Relaxed structures from a DFT study of Al substituting for Ni at the Σ7 (321)[-111] symmetric tilt grain boundary in CsCl-type NiAl

They can include metastable forms and reference structures, such as a clean host or a free molecule. Learned potentials proposed many of the starting structures, and made any amorphous part.

A bicrystal and its third vector (103 Al and 101 Ni atoms), relaxed in r2SCAN:
204
Lattice="8.267 -6.1864 0.0119 6.6136 6.1864 0.0026 0.0258 -0.0164 26.5757" pbc="T T T"
Ni 4.897 -1.069 0.62
Ni 9.857 -1.066 0.635
Al 2.422 -1.026 0.621
Al 7.382 -1.023 0.624
Al 12.343 -1.024 0.636
Ni 6.552 5.118 0.62
Al 7.405 -4.948 1.081
Al 4.099 1.237 1.074
Al 9.058 1.239 1.085
Ni 1.615 1.283 1.189
Ni 6.575 1.284 1.193
Ni 11.535 1.284 1.193
Ni 6.44 -2.784 2.072
Ni 11.4 -2.786 2.083
Al 4.003 -2.748 2.138
Al 8.964 -2.747 2.137
Al 5.658 3.438 2.138
Ni 8.095 3.402 2.073
Al 0.775 -0.505 2.797
Ni 3.271 -0.472 2.772
Al 5.735 -0.504 2.797
Ni 8.231 -0.473 2.775
Al 10.696 -0.505 2.811
Ni 13.193 -0.474 2.785
Ni 8.148 -4.516 3.526
Ni 4.844 1.669 3.524
Ni 9.804 1.67 3.531
Al 2.376 1.667 3.554
Al 7.337 1.669 3.559
Al 12.297 1.667 3.557
Al 7.348 -2.29 4.317
Al 12.308 -2.291 4.329
Al 9.001 3.895 4.322
Ni 4.88 -2.299 4.363
Ni 9.843 -2.299 4.375
Ni 6.534 3.888 4.364
Ni 1.586 -0.085 5.075
Al 4.061 -0.084 5.092
Ni 6.543 -0.085 5.072
Al 9.02 -0.085 5.092
Ni 11.502 -0.083 5.085
Al 13.98 -0.086 5.107
Ni 6.534 -4.064 5.855
Al 9.009 -4.077 5.871
Ni 3.222 2.12 5.855
Al 5.703 2.109 5.864
Ni 8.186 2.119 5.865
Al 10.662 2.109 5.865
Ni 3.251 -1.871 6.611
Ni 8.212 -1.873 6.608
Al 10.681 -1.852 6.645
Al 5.726 -1.85 6.631
Ni 4.894 4.313 6.609
Al 7.376 4.33 6.634
Ni 8.162 -5.839 7.404
Ni 4.848 0.342 7.41
Ni 9.795 0.341 7.407
Al 2.381 0.354 7.358
Al 7.334 0.351 7.355
Al 12.297 0.357 7.35
Al 7.36 -3.628 8.142
Al 4.05 2.552 8.137
Ni 4.888 -3.577 8.186
Ni 9.831 -3.598 8.202
Ni 6.539 2.583 8.209
Al 9.013 2.565 8.157
Ni 6.618 -1.433 8.913
Ni 11.574 -1.427 8.918
Al 5.744 4.78 8.918
Ni 8.272 4.761 8.905
Al 4.092 -1.392 8.963
Al 9.049 -1.402 8.963
Ni 3.137 0.789 9.623
Ni 8.077 0.79 9.608
Al 10.62 0.762 9.619
Ni 13.049 0.805 9.611
Al 8.973 -5.476 9.675
Al 5.657 0.714 9.664
Ni 8.204 -3.188 10.417
Ni 4.907 2.986 10.394
Ni 9.887 3.057 10.429
Al 5.726 -3.06 10.503
Al 10.696 -3.078 10.487
Al 7.366 3.194 10.532
Al 12.621 -1.036 11.324
Al 2.514 -1.003 11.432
Al 7.433 -1.018 11.388
Al 8.982 1.314 11.725
Al 7.391 -4.996 11.765
Al 4.075 1.232 11.783
Ni 11.506 1.196 11.753
Ni 1.623 1.264 11.761
Ni 6.56 1.265 11.76
Ni 5.058 -0.943 11.975
Ni 6.782 5.269 12.126
Al 10.199 -0.822 12.277
Al 4.09 -2.964 12.805
Ni 6.597 -2.975 12.808
Al 8.984 -3.041 12.838
Ni 11.508 -2.84 12.827
Al 5.719 3.238 12.82
Ni 8.266 3.243 12.867
Ni 8.347 -5.167 13.938
Al 2.561 1.009 13.917
Ni 5.058 1.02 13.92
Al 7.524 1.011 13.908
Ni 9.998 1.005 13.918
Al 12.476 0.983 13.92
Al 5.874 -1.269 14.4
Ni 3.392 -1.304 14.503
Ni 8.395 -1.28 14.465
Al 7.524 4.915 14.475
Ni 13.322 -1.299 14.559
Al 10.874 -1.323 14.717
Ni 6.844 -3.425 15.359
Ni 3.548 2.718 15.397
Ni 8.497 2.743 15.392
Al 10.931 2.724 15.443
Al 9.274 -3.472 15.486
Al 5.975 2.712 15.452
Ni 6.714 0.443 16.084
Ni 1.756 0.455 16.101
Al 4.246 0.467 16.113
Al 9.203 0.474 16.131
Ni 11.683 0.484 16.131
Al 14.162 0.487 16.133
Ni 5.134 -1.698 16.838
Al 2.64 -1.7 16.872
Al 7.595 -1.699 16.868
Al 12.562 -1.704 16.922
Ni 6.781 4.484 16.868
Ni 10.068 -1.724 16.966
Al 5.941 -3.909 17.642
Al 7.591 2.258 17.642
Ni 8.402 -3.908 17.695
Al 2.634 2.252 17.661
Ni 5.098 2.263 17.687
Ni 10.06 2.266 17.678
Ni 3.439 0.05 18.399
Ni 8.394 0.049 18.404
Al 0.963 0.057 18.421
Al 5.921 0.052 18.411
Al 10.883 0.06 18.438
Ni 13.366 0.067 18.412
Ni 11.71 -2.158 19.219
Al 4.275 -2.142 19.181
Ni 6.748 -2.15 19.187
Al 9.226 -2.145 19.224
Al 5.929 4.046 19.194
Ni 8.406 4.033 19.181
Ni 6.728 1.836 19.931
Ni 11.687 1.848 19.94
Al 7.56 -4.359 19.97
Ni 10.032 -4.353 19.968
Al 4.255 1.816 19.968
Al 9.215 1.822 19.96
Al 2.646 -0.386 20.675
Ni 5.139 -0.375 20.722
Al 7.603 -0.382 20.68
Al 12.565 -0.378 20.696
Ni 6.792 5.821 20.73
Ni 10.098 -0.367 20.757
Al 5.925 -2.588 21.479
Ni 8.405 -2.632 21.535
Al 10.884 -2.59 21.503
Ni 5.094 3.558 21.513
Al 7.577 3.596 21.473
Ni 10.058 3.558 21.516
Ni 6.671 -4.787 22.247
Ni 8.324 1.398 22.241
Al 9.188 -4.825 22.325
Ni 3.364 1.392 22.256
Al 5.882 1.364 22.299
Al 10.844 1.37 22.302
Ni 1.893 -0.814 22.926
Ni 6.852 -0.809 22.932
Ni 11.812 -0.802 22.948
Al 4.316 -0.764 22.957
Al 9.273 -0.755 22.969
Al 5.966 5.424 22.962
Ni 5.052 -3.057 23.745
Ni 6.704 3.128 23.74
Al 7.534 -3.154 23.82
Ni 10.01 -3.058 23.763
Al 4.229 3.04 23.811
Al 9.189 3.034 23.813
Al 7.465 0.991 24.744
Al 2.497 0.99 24.756
Al 12.422 0.991 24.753
Ni 3.41 -1.276 25.055
Ni 8.368 -1.278 25.06
Ni 13.33 -1.277 25.071
Al 5.896 -1.229 25.056
Al 10.856 -1.23 25.071
Al 7.549 4.954 25.054
Ni 8.206 -5.26 25.193
Ni 4.898 0.932 25.155
Ni 9.859 0.927 25.194
Al 9.181 -3.273 26.109
Ni 6.652 -3.242 26.126
Ni 3.348 2.944 26.121
Al 5.874 2.909 26.09
Ni 8.306 2.942 26.125
Al 10.834 2.913 26.093

A bicrystal and its third vector (102 Al and 102 Ni atoms), relaxed in r2SCAN:
204
Lattice="8.267 -6.1864 0 6.6136 6.1864 0 0 0 26.4882" pbc="T T T"
Ni 4.89 -1.065 0.619
Ni 9.85 -1.065 0.619
Al 2.415 -1.021 0.623
Al 7.376 -1.021 0.623
Al 12.336 -1.021 0.623
Ni 6.543 5.121 0.619
Al 7.397 -4.946 1.087
Al 4.09 1.241 1.087
Al 9.05 1.241 1.087
Ni 1.607 1.285 1.193
Ni 6.567 1.285 1.193
Ni 11.527 1.285 1.193
Ni 6.431 -2.782 2.071
Ni 11.392 -2.782 2.071
Al 3.997 -2.744 2.138
Al 8.957 -2.744 2.138
Al 5.65 3.442 2.138
Ni 8.085 3.404 2.071
Al 0.767 -0.503 2.798
Ni 3.263 -0.471 2.776
Al 5.727 -0.503 2.798
Ni 8.223 -0.471 2.776
Al 10.687 -0.503 2.798
Ni 13.183 -0.471 2.776
Ni 8.145 -4.512 3.527
Ni 4.839 1.674 3.527
Ni 9.799 1.674 3.527
Al 2.371 1.67 3.557
Al 7.331 1.67 3.557
Al 12.291 1.67 3.557
Al 7.344 -2.29 4.319
Al 12.304 -2.29 4.319
Al 8.997 3.897 4.319
Ni 4.878 -2.298 4.364
Ni 9.838 -2.298 4.364
Ni 6.531 3.888 4.364
Ni 1.577 -0.087 5.073
Al 4.054 -0.082 5.091
Ni 6.538 -0.087 5.073
Al 9.014 -0.082 5.091
Ni 11.498 -0.087 5.073
Al 13.974 -0.082 5.091
Ni 6.53 -4.061 5.86
Al 9.005 -4.077 5.862
Ni 3.223 2.126 5.86
Al 5.699 2.11 5.862
Ni 8.183 2.126 5.86
Al 10.659 2.11 5.862
Ni 3.25 -1.871 6.608
Al 5.721 -1.85 6.638
Ni 8.21 -1.871 6.608
Al 10.681 -1.85 6.638
Ni 4.903 4.316 6.608
Al 7.375 4.336 6.638
Al 2.369 0.354 7.348
Al 7.33 0.354 7.348
Al 12.29 0.354 7.348
Ni 8.141 -5.844 7.4
Ni 4.834 0.342 7.4
Ni 9.794 0.342 7.4
Al 7.358 -3.625 8.149
Al 4.051 2.561 8.149
Al 9.011 2.561 8.149
Ni 4.877 -3.585 8.191
Ni 9.837 -3.585 8.191
Ni 6.531 2.602 8.191
Ni 6.614 -1.424 8.917
Ni 11.574 -1.424 8.917
Ni 8.267 4.762 8.917
Al 4.093 -1.394 8.97
Al 9.053 -1.394 8.97
Al 5.746 4.792 8.97
Al 8.968 -5.455 9.631
Al 5.662 0.731 9.631
Al 10.622 0.731 9.631
Ni 3.122 0.781 9.599
Ni 8.083 0.781 9.599
Ni 13.043 0.781 9.599
Ni 8.23 -3.158 10.414
Ni 4.923 3.028 10.414
Ni 9.883 3.028 10.414
Al 5.746 -3.06 10.485
Al 10.706 -3.06 10.485
Al 7.399 3.127 10.485
Al 2.517 -1.019 11.419
Al 7.477 -1.019 11.419
Al 12.437 -1.019 11.419
Al 7.388 -4.985 11.724
Ni 1.609 1.249 11.726
Al 4.081 1.201 11.724
Ni 6.569 1.249 11.726
Al 9.041 1.201 11.724
Ni 11.529 1.249 11.726
Ni 5.082 -0.953 11.873
Ni 10.042 -0.953 11.873
Ni 6.735 5.234 11.873
Ni 6.631 -2.975 12.794
Ni 11.591 -2.975 12.794
Al 4.102 -2.944 12.762
Al 9.062 -2.944 12.762
Al 5.755 3.243 12.762
Ni 8.284 3.211 12.794
Ni 8.337 -5.121 13.863
Al 2.545 1.021 13.867
Al 7.505 1.021 13.867
Al 12.465 1.021 13.867
Ni 5.031 1.065 13.863
Ni 9.991 1.065 13.863
Al 5.83 -1.241 14.331
Al 10.791 -1.241 14.331
Al 7.484 4.946 14.331
Ni 3.353 -1.285 14.438
Ni 8.314 -1.285 14.438
Ni 13.274 -1.285 14.438
Ni 6.796 -3.404 15.315
Ni 3.489 2.782 15.315
Ni 8.449 2.782 15.315
Al 9.23 -3.442 15.382
Al 5.923 2.744 15.382
Al 10.883 2.744 15.382
Ni 1.697 0.471 16.02
Al 4.193 0.503 16.042
Ni 6.657 0.471 16.02
Al 9.153 0.503 16.042
Ni 11.618 0.471 16.02
Al 14.114 0.503 16.042
Al 2.589 -1.67 16.801
Ni 5.082 -1.674 16.771
Al 7.55 -1.67 16.801
Ni 10.042 -1.674 16.771
Al 12.51 -1.67 16.801
Ni 6.735 4.512 16.771
Al 5.883 -3.897 17.563
Ni 8.349 -3.888 17.608
Al 2.576 2.29 17.563
Ni 5.042 2.298 17.608
Al 7.537 2.29 17.563
Ni 10.003 2.298 17.608
Al 0.906 0.082 18.335
Ni 3.383 0.087 18.317
Al 5.866 0.082 18.335
Ni 8.343 0.087 18.317
Al 10.826 0.082 18.335
Ni 13.303 0.087 18.317
Al 4.222 -2.11 19.106
Ni 6.697 -2.126 19.104
Al 9.182 -2.11 19.106
Ni 11.657 -2.126 19.104
Al 5.875 4.077 19.106
Ni 8.351 4.061 19.104
Al 7.506 -4.336 19.882
Ni 9.977 -4.316 19.852
Al 4.199 1.85 19.882
Ni 6.671 1.871 19.852
Al 9.159 1.85 19.882
Ni 11.631 1.871 19.852
Al 2.591 -0.354 20.592
Al 7.551 -0.354 20.592
Al 12.511 -0.354 20.592
Ni 5.086 -0.342 20.644
Ni 10.046 -0.342 20.644
Ni 6.74 5.844 20.644
Al 5.869 -2.561 21.393
Ni 8.35 -2.602 21.435
Al 10.83 -2.561 21.393
Ni 5.043 3.585 21.435
Al 7.523 3.625 21.393
Ni 10.003 3.585 21.435
Ni 6.614 -4.762 22.161
Al 9.134 -4.792 22.214
Ni 3.307 1.424 22.161
Al 5.828 1.394 22.214
Ni 8.267 1.424 22.161
Al 10.788 1.394 22.214
Ni 1.838 -0.781 22.843
Ni 6.798 -0.781 22.843
Ni 11.758 -0.781 22.843
Al 4.259 -0.731 22.875
Al 9.219 -0.731 22.875
Al 5.912 5.455 22.875
Al 7.481 -3.127 23.729
Ni 4.997 -3.028 23.658
Ni 9.958 -3.028 23.658
Al 4.175 3.06 23.729
Al 9.135 3.06 23.729
Ni 6.651 3.158 23.658
Al 2.444 1.019 24.663
Al 7.404 1.019 24.663
Al 12.364 1.019 24.663
Ni 3.352 -1.249 24.97
Al 5.84 -1.201 24.968
Ni 8.312 -1.249 24.97
Al 10.8 -1.201 24.968
Ni 13.272 -1.249 24.97
Al 7.493 4.985 24.968
Ni 8.145 -5.234 25.117
Ni 4.839 0.953 25.117
Ni 9.799 0.953 25.117
Ni 6.596 -3.211 26.038
Al 9.125 -3.243 26.006
Al 5.818 2.944 26.006
Al 10.779 2.944 26.006
Ni 3.29 2.975 26.038
Ni 8.25 2.975 26.038

A bicrystal and its third vector (34 Al and 34 Ni atoms), relaxed in r2SCAN:
68
Lattice="4.9602 0 0 1.6534 6.1864 0 0 0 26.502" pbc="T T T"
Ni 1.583 5.122 0.619
Al 4.069 5.165 0.623
Al 4.093 1.241 1.087
Ni 1.61 1.286 1.193
Ni 3.125 3.404 2.073
Al 5.651 3.442 2.139
Al 2.422 5.683 2.798
Ni 4.917 5.715 2.776
Ni 4.839 1.674 3.53
Al 2.372 1.67 3.558
Al 4.037 3.897 4.321
Ni 1.572 3.888 4.366
Ni 3.232 6.1 5.075
Al 5.709 6.104 5.094
Al 0.738 2.11 5.865
Ni 3.223 2.125 5.863
Al 2.414 4.336 6.641
Ni 4.903 4.316 6.611
Ni 4.834 0.343 7.405
Al 2.369 0.354 7.352
Ni 1.569 2.601 8.196
Al 4.05 2.561 8.154
Ni 3.306 4.761 8.92
Al 5.746 4.792 8.975
Al 0.7 0.731 9.638
Ni 3.121 0.781 9.605
Ni 4.923 3.029 10.42
Al 2.438 3.127 10.491
Al 4.168 5.167 11.424
Ni 1.608 1.249 11.732
Al 4.081 1.201 11.73
Ni 1.772 5.232 11.879
Ni 3.323 3.212 12.8
Al 5.754 3.241 12.769
Al 2.545 1.022 13.874
Ni 5.03 1.065 13.87
Al 2.52 4.945 14.338
Ni 5.004 4.901 14.444
Ni 3.488 2.782 15.324
Al 0.962 2.744 15.39
Ni 1.696 0.471 16.027
Al 4.192 0.503 16.049
Ni 1.774 4.512 16.781
Al 4.242 4.517 16.809
Al 2.576 2.29 17.572
Ni 5.042 2.298 17.617
Al 0.905 0.083 18.345
Ni 3.382 0.086 18.326
Ni 3.391 4.061 19.114
Al 5.875 4.076 19.116
Ni 1.71 1.871 19.862
Al 4.199 1.85 19.892
Al 4.244 5.833 20.603
Ni 1.779 5.844 20.656
Al 2.564 3.625 21.405
Ni 5.044 3.586 21.447
Al 0.867 1.394 22.226
Ni 3.307 1.425 22.171
Ni 3.492 5.405 22.856
Al 5.913 5.455 22.889
Al 4.175 3.06 23.742
Ni 1.691 3.158 23.671
Al 2.446 1.02 24.675
Ni 5.005 4.938 24.983
Al 2.533 4.986 24.981
Ni 4.842 0.955 25.13
Al 0.86 2.945 26.02
Ni 3.291 2.974 26.051
